Relaxed surfaces of Zr3ReN6 (Cmc21)

Miller indices refer to the conventional cell with roughly a = 8.6 Å, b = 10.9 Å, c = 5.3 Å. A slab's termination, or an adsorbate's site, needn't be the most stable one. Unless it was free, the lattice is the bulk crystal's, which may come from another functional.

A (110) slab (24 N, 4 Re and 12 Zr atoms), relaxed in r2SCAN:
40
Lattice="5.3118 0 0 0 6.9326 0 0 0 27.947" pbc="T T F"
N 1.478 2.815 7.584
N 1.512 5.876 7.734
Zr 2.253 0.873 8.091
Re 2.139 4.302 8.385
N 3.915 4.257 8.636
N 3.886 0.819 9.26
Zr 5.029 2.6 9.511
N 1.19 1.001 9.755
N 1.308 4.2 10.024
Zr 0.054 6.107 10.013
N 3.874 2.96 11.207
Zr 2.68 0.818 11.283
N 3.869 5.971 11.458
N 1.191 6.217 11.83
Zr 2.456 4.497 12.127
N 1.423 2.442 12.476
Re 4.925 2.461 12.756
N 3.953 1.063 13.307
Zr 4.996 6.024 13.293
N 4.129 4.008 13.651
N 1.473 4.521 14.296
N 1.297 0.533 14.64
Zr 2.34 2.505 14.654
Re 2.269 6.068 15.191
N 4.079 6.087 15.471
Zr 5.112 4.032 15.82
N 3.847 2.311 16.117
N 1.213 2.558 16.489
Zr 0.024 0.778 16.664
N 1.218 5.568 16.74
Zr 2.71 2.422 17.934
N 3.963 4.329 17.923
N 3.846 0.595 18.192
Zr 2.373 5.929 18.436
N 1.23 0.777 18.687
N 1.259 4.272 19.311
Re 4.795 4.227 19.562
Zr 4.909 0.723 19.856
N 4.168 2.653 20.213
N 4.134 5.714 20.363
